Relaxed point defects in TaNb4C4 (I4/m)

Each is one defect in a periodic cell, named by the atoms that it adds and removes. Nearby atoms may have rearranged, and its site needn't be the most stable one. Unless it was free, the lattice is the bulk crystal's, which may come from another functional.

One interstitial Se atom (C32Nb32SeTa8), relaxed in r2SCAN with the lattice free:
73
Lattice="-7.0428 7.0826 0 7.0372 7.0769 0 7.04 -0.0028 -9.0528" pbc="T T T"
C 6.399 9.177 -9.052
C 6.403 2.099 -9.035
Nb 5.722 4.265 -9.041
C 12.016 6.371 -9.046
Ta 0.038 7.067 -9.044
C 9.184 7.777 -9.039
Nb 4.326 8.4 -9.036
Nb 8.419 9.858 -9.02
C 7.761 12.033 -9.043
Nb 9.824 5.746 -8.832
C 2.866 5.633 -6.868
C 4.261 1.419 -6.786
Nb 6.305 2.198 -6.779
Ta 3.569 3.521 -6.815
C 5.658 4.222 -6.792
Nb 0.798 4.838 -6.795
Nb 7.838 4.835 -6.794
Nb 4.908 6.291 -6.823
Nb 2.243 7.854 -6.815
Nb 9.283 7.851 -6.774
C 4.258 8.499 -6.803
Nb 6.302 9.278 -6.81
C 1.46 9.905 -6.795
C 8.5 9.903 -6.794
Ta 3.566 10.6 -6.773
C 5.655 11.302 -6.797
Nb 4.905 13.371 -6.766
C 9.906 5.63 -6.721
Nb 2.784 5.749 -4.757
Nb 4.329 1.32 -4.553
C 2.144 7.78 -4.55
C 6.4 9.179 -4.554
Nb 1.379 9.861 -4.569
Nb 1.393 2.746 -4.526
Nb 5.734 4.299 -4.522
C 0.737 4.934 -4.535
C 7.764 4.953 -4.545
C -2.058 6.365 -4.53
C 4.976 6.374 -4.543
Ta 7.078 7.064 -4.544
C 9.183 7.744 -4.534
Nb 4.327 8.409 -4.523
C -0.641 9.18 -4.537
Nb 5.719 11.344 -4.548
Nb 2.796 12.794 -4.536
Ta 0.051 7.055 -4.359
Nb 2.188 0.699 -2.268
C 1.501 2.79 -2.268
Ta 3.624 3.273 -2.268
C -1.428 4.195 -2.268
C 5.643 4.236 -2.268
Nb 0.605 4.79 -2.268
Se 3.022 5.642 -2.268
Nb -2.135 6.316 -2.268
Nb 5.373 6.488 -2.268
C 0.073 7.039 -2.268
Nb 2.148 8.032 -2.268
C -2.771 8.398 -2.268
C 4.275 8.505 -2.268
Nb -0.686 9.234 -2.268
Nb 6.376 9.216 -2.268
C 1.455 9.967 -2.268
Ta 3.594 10.631 -2.268
Nb 0.801 11.949 -2.268
C 2.852 12.694 -2.268
Ta 0.051 7.055 -0.177
Nb 1.393 2.746 -0.01
C 0.737 4.934 -0.001
Nb -4.242 5.717 0
C -2.058 6.365 -0.006
C -4.897 7.75 -0.002
Nb 4.327 8.409 -0.013
Nb -1.309 11.381 -0.014
